Relaxed surfaces of Hf9Mo4P (P63/mmc)

Miller indices refer to the conventional cell with roughly a = 8.6 Å, c = 8.6 Å. A slab's termination, or an adsorbate's site, needn't be the most stable one. Unless it was free, the lattice is the bulk crystal's, which may come from another functional.

A (10-10) slab (36 Hf, 16 Mo and 4 P atoms), relaxed in r2SCAN with the first 23 atoms held:
56
Lattice="8.627 0 0 0 8.582 0 0 0 29.458" pbc="T T F"
Hf 0 6.437 12.122
Mo 2.893 6.437 12.351
Mo 5.734 6.437 12.351
Hf 1.754 0.404 13.009
Hf 6.873 0.404 13.009
Hf 1.754 3.887 13.009
Hf 6.873 3.887 13.009
Mo 4.313 2.146 13.172
P 0 2.146 14.022
Hf 4.313 4.695 14.487
Hf 4.313 8.178 14.487
Hf 1.645 6.437 14.971
Hf 6.982 6.437 14.971
Hf 2.669 2.146 15.562
Hf 5.958 2.146 15.562
Hf 0 0.404 16.047
Hf 0 3.887 16.047
P 4.313 6.437 16.512
Mo 0 6.437 17.362
Hf 2.56 4.695 17.525
Hf 6.067 4.695 17.525
Hf 2.56 8.178 17.525
Hf 6.067 8.178 17.525
Hf 2.774 6.437 7.704
Hf 5.853 6.437 7.704
Hf 1.656 2.146 8.356
Hf 6.971 2.146 8.356
Hf 4.313 0.452 8.574
Hf 4.313 3.839 8.574
P 0 6.437 8.96
Mo 4.313 6.437 9.899
Hf 1.718 4.729 10.022
Hf 6.909 4.729 10.022
Hf 1.718 8.144 10.022
Hf 6.909 8.144 10.022
Mo 2.887 2.146 10.703
Mo 5.74 2.146 10.703
Hf 0 2.146 10.939
Mo 4.313 4.297 11.546
Mo 4.313 8.576 11.546
Mo 1.426 2.146 18.146
Mo 7.201 2.146 18.146
Hf 4.313 2.146 18.401
Mo 0 4.329 18.971
Mo 0 8.544 18.971
Hf 4.313 6.437 19.496
Mo 1.48 6.437 19.857
Mo 7.147 6.437 19.857
Hf 2.485 0.52 20.462
Hf 6.142 0.52 20.462
Hf 2.485 3.771 20.462
Hf 6.142 3.771 20.462
Mo 0 2.146 20.601
P 4.313 2.146 21.278
Hf 0 4.845 21.748
Hf 0 8.028 21.748

A (10-10) slab (72 Hf, 32 Mo and 8 P atoms), relaxed in r2SCAN with the first 50 atoms held:
112
Lattice="8.627 0 0 0 17.164 0 0 0 29.9423" pbc="T T F"
Hf 0 6.437 12.122
Hf 0 15.019 12.122
Mo 2.893 6.437 12.351
Mo 5.734 6.437 12.351
Mo 2.893 15.019 12.351
Mo 5.734 15.019 12.351
Hf 1.754 0.404 13.009
Hf 6.873 0.404 13.009
Hf 1.754 3.887 13.009
Hf 6.873 3.887 13.009
Hf 1.754 8.986 13.009
Hf 6.873 8.986 13.009
Hf 1.754 12.469 13.009
Hf 6.873 12.469 13.009
Mo 4.313 2.146 13.172
Mo 4.313 10.728 13.172
P 0 2.146 14.022
P 0 10.728 14.022
Hf 4.313 4.695 14.487
Hf 4.313 8.178 14.487
Hf 4.313 13.277 14.487
Hf 4.313 16.76 14.487
Hf 1.645 6.437 14.971
Hf 6.982 6.437 14.971
Hf 1.645 15.019 14.971
Hf 6.982 15.019 14.971
Hf 2.669 2.146 15.562
Hf 5.958 2.146 15.562
Hf 2.669 10.728 15.562
Hf 5.958 10.728 15.562
Hf 0 0.404 16.047
Hf 0 3.887 16.047
Hf 0 8.986 16.047
Hf 0 12.469 16.047
P 4.313 6.437 16.512
P 4.313 15.019 16.512
Mo 0 6.437 17.362
Mo 0 15.019 17.362
Hf 2.56 4.695 17.525
Hf 6.067 4.695 17.525
Hf 2.56 8.178 17.525
Hf 6.067 8.178 17.525
Hf 2.56 13.277 17.525
Hf 6.067 13.277 17.525
Hf 2.56 16.76 17.525
Hf 6.067 16.76 17.525
Mo 1.421 2.146 18.182
Mo 7.206 2.146 18.182
Mo 1.421 10.728 18.182
Mo 7.206 10.728 18.182
Hf 2.787 6.437 7.71
Hf 5.84 6.437 7.71
Hf 1.677 2.201 8.389
Hf 6.95 2.201 8.389
Hf 1.677 10.672 8.389
Hf 6.95 10.672 8.389
Hf 4.313 0.53 8.579
Hf 4.313 3.833 8.576
Hf 4.313 9.04 8.576
Hf 4.313 12.343 8.579
P 0 6.437 8.947
P 0 15.019 9.271
Mo 4.313 6.437 9.908
Mo 4.313 15.019 9.865
Hf 1.715 4.741 10.034
Hf 6.912 4.741 10.034
Hf 1.715 8.132 10.034
Hf 6.912 8.132 10.034
Hf 1.788 13.339 9.987
Hf 6.839 13.339 9.987
Hf 1.788 16.698 9.987
Hf 6.839 16.698 9.987
Mo 2.894 2.161 10.732
Mo 5.733 2.161 10.732
Mo 2.894 10.712 10.732
Mo 5.733 10.712 10.732
Hf 0 2.118 10.938
Hf 0 10.755 10.938
Mo 4.313 12.914 11.512
Mo 4.313 17.123 11.512
Mo 4.313 4.302 11.553
Mo 4.313 8.571 11.553
Hf 4.313 2.147 18.41
Hf 4.313 10.726 18.41
Mo 0 0.041 19.013
Mo 0 4.334 18.974
Mo 0 8.539 18.974
Mo 0 12.832 19.013
Hf 4.313 6.437 19.48
Hf 4.313 15.019 19.598
Mo 1.415 15.019 19.773
Mo 7.212 15.019 19.773
Mo 1.479 6.437 19.854
Mo 7.148 6.437 19.854
Hf 2.536 0.487 20.549
Hf 6.091 0.487 20.549
Hf 2.48 3.793 20.469
Hf 6.147 3.793 20.469
Hf 2.48 9.08 20.469
Hf 6.147 9.08 20.469
Hf 2.536 12.386 20.549
Hf 6.091 12.386 20.549
Mo 0 2.174 20.632
Mo 0 10.699 20.632
P 4.313 2.202 21.286
P 4.313 10.671 21.286
Hf 0 4.853 21.757
Hf 0 8.02 21.757
Hf 0 13.422 21.937
Hf 0 16.615 21.937
Hf 2.607 15.019 22.127
Hf 6.02 15.019 22.127

A (11-20) slab (54 Hf, 24 Mo and 6 P atoms), relaxed in r2SCAN:
84
Lattice="8.582 0 0 0 14.9423 0 0 0 28.7463" pbc="T T F"
Hf 0.577 1.432 7.629
Hf 3.714 1.432 7.629
Hf 4.868 13.51 7.629
Hf 8.005 13.51 7.629
Mo 6.437 0.833 8.646
Hf 2.146 3.836 8.63
Hf 6.437 11.106 8.63
Mo 2.146 14.109 8.646
Hf 4.773 3.01 9.96
Hf 8.1 3.01 9.96
Hf 0.482 11.932 9.96
Hf 3.809 11.932 9.96
Mo 0 0 10.07
Mo 4.291 0 10.07
Mo 2.146 1.656 10.137
P 6.437 5.008 10.128
P 2.146 9.934 10.128
Mo 6.437 13.287 10.137
Hf 2.146 6.875 10.264
Hf 6.437 8.068 10.264
Mo 6.437 0.843 11.469
Mo 2.146 14.099 11.469
Hf 2.146 4.066 11.675
Hf 6.437 10.876 11.675
Hf 4.703 5.989 11.786
Hf 8.17 5.989 11.786
Hf 0.412 8.953 11.786
Hf 3.879 8.953 11.786
Hf 0.389 1.503 12.6
Hf 3.902 1.503 12.6
Hf 4.68 13.439 12.6
Hf 8.193 13.439 12.6
Hf 6.437 3.457 12.715
Hf 2.146 11.486 12.715
Mo 2.146 6.658 12.945
Mo 6.437 8.285 12.945
Hf 6.437 0.575 14.373
P 2.146 2.463 14.373
Hf 0.406 4.506 14.373
Hf 3.885 4.506 14.373
Mo 6.437 5.84 14.373
Mo 0 7.471 14.373
Mo 4.291 7.471 14.373
Mo 2.146 9.102 14.373
Hf 4.697 10.437 14.373
Hf 8.176 10.437 14.373
P 6.437 12.479 14.373
Hf 2.146 14.367 14.373
Mo 2.146 6.658 15.801
Mo 6.437 8.285 15.801
Hf 6.437 3.457 16.031
Hf 2.146 11.486 16.031
Hf 0.389 1.503 16.147
Hf 3.902 1.503 16.147
Hf 4.68 13.439 16.147
Hf 8.193 13.439 16.147
Hf 4.703 5.989 16.961
Hf 8.17 5.989 16.961
Hf 0.412 8.953 16.961
Hf 3.879 8.953 16.961
Hf 2.146 4.066 17.071
Hf 6.437 10.876 17.071
Mo 6.437 0.843 17.278
Mo 2.146 14.099 17.278
Hf 2.146 6.875 18.482
Hf 6.437 8.068 18.482
Mo 2.146 1.656 18.609
P 6.437 5.008 18.619
P 2.146 9.934 18.619
Mo 6.437 13.287 18.609
Mo 0 0 18.676
Mo 4.291 0 18.676
Hf 4.773 3.01 18.786
Hf 8.1 3.01 18.786
Hf 0.482 11.932 18.786
Hf 3.809 11.932 18.786
Mo 6.437 0.833 20.1
Hf 2.146 3.836 20.116
Hf 6.437 11.106 20.116
Mo 2.146 14.109 20.1
Hf 0.577 1.432 21.117
Hf 3.714 1.432 21.117
Hf 4.868 13.51 21.117
Hf 8.005 13.51 21.117

A (21-30) slab (72 Hf, 32 Mo and 8 P atoms), relaxed in r2SCAN:
112
Lattice="8.582 0 0 0 22.8248 0 0 0 29.0571" pbc="T T F"
Hf 0.584 17.142 7.673
Hf 3.707 17.142 7.673
Hf 4.87 14.335 8.241
Hf 8.003 14.335 8.241
Hf 2.146 19.707 8.176
Mo 6.437 16.756 8.786
Mo 2.146 15.124 9.112
Hf 2.146 0.199 9.233
P 6.437 21.082 9.509
Hf 6.437 12.182 9.702
Hf 4.769 19.144 9.657
Hf 8.104 19.144 9.657
Mo 2.146 17.87 10.078
Hf 0.546 2.61 10.274
Hf 3.745 2.61 10.274
Mo 0.002 16.227 10.344
Mo 4.289 16.227 10.344
Mo 6.437 14.62 10.739
Hf 0.481 13.258 10.839
Hf 3.81 13.258 10.839
Hf 4.757 22.566 10.754
Hf 8.116 22.566 10.754
Hf 2.146 5.15 10.955
Hf 2.146 20.573 11.089
P 2.146 11.335 11.399
Mo 6.437 2.203 11.49
Mo 6.437 17.338 11.546
Mo 2.146 0.563 11.853
Hf 6.437 9.53 11.893
Mo 2.146 15.687 11.873
Hf 2.146 8.389 12.101
Hf 6.437 20.176 12.223
P 6.437 6.603 12.258
Hf 4.777 4.594 12.399
Hf 8.096 4.594 12.399
Hf 0.394 18.217 12.517
Hf 3.897 18.217 12.517
Hf 6.437 12.572 12.742
Mo 2.146 3.239 12.771
Mo 4.348 1.663 13.009
Mo 8.525 1.663 13.009
Hf 4.682 15.265 13.118
Hf 8.191 15.265 13.118
Hf 0.41 10.705 13.224
Hf 3.881 10.705 13.224
Mo 6.437 0.022 13.343
Hf 2.146 13.373 13.623
Hf 0.399 21.568 13.59
Hf 3.892 21.568 13.59
Hf 4.69 7.789 13.773
Hf 8.183 7.789 13.773
Hf 2.146 5.891 13.961
P 2.146 19.581 14.009
Mo 6.437 2.757 14.289
Hf 6.437 17.668 14.414
Mo 6.437 10.269 14.486
Mo 2.146 1.143 14.572
Hf 2.146 16.569 14.643
Mo 2.146 8.655 14.768
P 6.437 14.656 15.048
Hf 6.437 5.522 15.097
Hf 0.399 3.623 15.284
Hf 3.892 3.623 15.284
Hf 6.437 20.864 15.434
Hf 4.69 12.669 15.467
Hf 8.183 12.669 15.467
Mo 2.146 11.39 15.714
Hf 4.701 0.707 15.834
Hf 8.172 0.707 15.834
Hf 0.391 18.972 15.939
Hf 3.9 18.972 15.939
Mo 0.057 9.75 16.049
Mo 4.234 9.75 16.049
Mo 6.437 8.173 16.286
Hf 2.146 21.665 16.315
Hf 4.685 16.02 16.54
Hf 8.188 16.02 16.54
Hf 0.486 6.819 16.659
Hf 3.805 6.819 16.659
P 2.146 4.809 16.799
Hf 2.146 14.061 16.834
Hf 6.437 3.023 16.957
Hf 2.146 1.882 17.164
Mo 6.437 10.849 17.204
Mo 6.437 18.55 17.184
Mo 2.146 16.899 17.511
Mo 2.146 9.209 17.567
P 6.437 0.077 17.659
Hf 6.437 13.664 17.969
Hf 6.437 6.262 18.102
Hf 4.772 20.979 18.218
Hf 8.101 20.979 18.218
Hf 0.466 11.671 18.303
Hf 3.825 11.671 18.303
Mo 2.146 19.617 18.318
Mo 4.293 18.01 18.713
Mo 8.58 18.01 18.713
Hf 4.837 8.802 18.783
Hf 8.036 8.802 18.783
Mo 6.437 16.367 18.98
Hf 0.478 15.093 19.4
Hf 3.813 15.093 19.4
Hf 2.146 22.055 19.355
P 2.146 13.155 19.548
Hf 6.437 11.214 19.825
Mo 6.437 19.113 19.945
Mo 2.146 17.481 20.271
Hf 0.579 19.903 20.816
Hf 3.712 19.903 20.816
Hf 6.437 14.53 20.881
Hf 4.875 17.096 21.384
Hf 7.998 17.096 21.384

A (10-11) slab (72 Hf, 32 Mo and 8 P atoms), relaxed in r2SCAN:
112
Lattice="12.1686 0 0 -6.1161 16.1335 0 0 0 26.27" pbc="T T F"
Mo 0.197 0.094 7.616
Hf 4.492 1.698 7.904
Hf 1.4 9.751 7.96
Mo 1.462 2.087 8.415
Mo -3.623 15.542 8.416
Mo -0.595 7.499 8.492
Mo -1.589 10.114 8.487
Hf 0.249 4.755 8.635
Hf -2.772 12.741 8.608
Hf 7.556 1.138 8.794
Hf 6.423 4.179 8.803
Hf 9.473 5.417 8.837
Hf 4.51 9.191 8.79
Hf 7.623 10.298 8.83
Hf 3.347 12.216 8.79
Hf 10.729 2.176 8.861
Hf 6.428 13.561 8.855
P 4.623 6.361 9.429
P 1.586 14.438 9.439
Hf 7.071 7.303 9.547
Hf -0.958 15.355 9.537
Hf 4.067 15.378 9.479
Hf 3.335 3.995 9.554
Hf 2.082 7.263 9.581
Hf 0.27 12.069 9.563
Mo -2.567 8.252 10.132
Mo 0.497 0.188 10.25
Mo 3.006 1.139 10.358
Mo -0.022 9.212 10.395
Mo 5.586 2.124 10.478
Mo 2.554 10.186 10.492
P -4.567 12.096 10.739
P -1.532 4.047 10.755
Hf 8.182 3.107 11.143
Hf 5.142 11.168 11.126
Hf 0.913 3.067 11.205
Hf -0.33 6.37 11.219
Hf -2.124 11.15 11.195
Hf -3.384 14.449 11.186
Hf 7.55 0.062 11.696
Hf 5.692 4.964 11.701
Hf 4.508 8.125 11.693
Hf 2.647 13.031 11.69
Hf 10.603 1.182 11.911
Hf 8.734 6.158 11.88
Hf 7.584 9.258 11.89
Hf 5.682 14.211 11.913
Hf 2.566 5.571 12.299
Hf -0.475 13.671 12.279
Mo 4.564 0.215 12.378
Mo 3.545 2.867 12.384
Mo 1.513 8.27 12.385
Mo 0.509 10.94 12.376
Hf -1.531 8.645 12.841
Hf 1.504 0.571 12.853
Mo 6.048 2.298 13.139
Mo 2.999 10.358 13.131
Hf 10.578 4.011 13.429
Hf 7.543 12.085 13.417
Mo 8.538 1.715 13.894
Mo 7.534 4.385 13.885
Mo 5.502 9.789 13.886
Mo 4.483 12.441 13.892
Hf 6.481 7.084 13.971
Hf 3.406 15.118 13.991
Hf 1.463 3.397 14.38
Hf 0.313 6.497 14.39
Hf -1.555 11.474 14.359
Hf -2.751 14.578 14.357
Hf 4.539 4.531 14.577
Hf 3.355 7.691 14.569
Hf 1.497 12.593 14.574
Hf 0.284 15.758 14.58
Hf 3.905 1.488 15.144
Hf 11.171 1.506 15.075
Hf 9.377 6.285 15.051
Hf 0.865 9.549 15.127
Hf 8.134 9.589 15.065
Hf 6.315 14.34 15.084
P 1.446 0.56 15.531
P -1.589 8.609 15.515
Mo 6.493 2.469 15.778
Mo 3.461 10.531 15.792
Mo 9.069 3.444 15.875
Mo 6.041 11.516 15.912
Mo -3.619 12.467 16.02
Mo -0.554 4.403 16.138
Hf 8.777 0.587 16.707
Hf 1.976 5.353 16.723
Hf 6.965 5.393 16.689
Hf 5.712 8.66 16.716
Hf 3.889 13.435 16.733
P 4.424 6.295 16.841
Hf -1.136 13.411 16.791
P 1.345 14.351 16.831
Hf 1.424 2.357 17.44
Hf -0.426 7.239 17.433
Hf -1.682 10.48 17.409
Hf -3.498 15.228 17.415
Hf 5.7 0.44 17.48
Hf 4.537 3.464 17.48
Hf 2.624 8.476 17.467
Hf 1.491 11.518 17.476
Hf 8.798 7.901 17.635
Hf 5.703 16.048 17.662
Mo 10.636 2.542 17.783
Mo 9.642 5.157 17.778
Mo 7.585 10.569 17.855
Mo 6.554 13.247 17.854
Hf 7.647 2.905 18.31
Hf 4.555 10.958 18.366
Mo -3.318 12.562 18.654
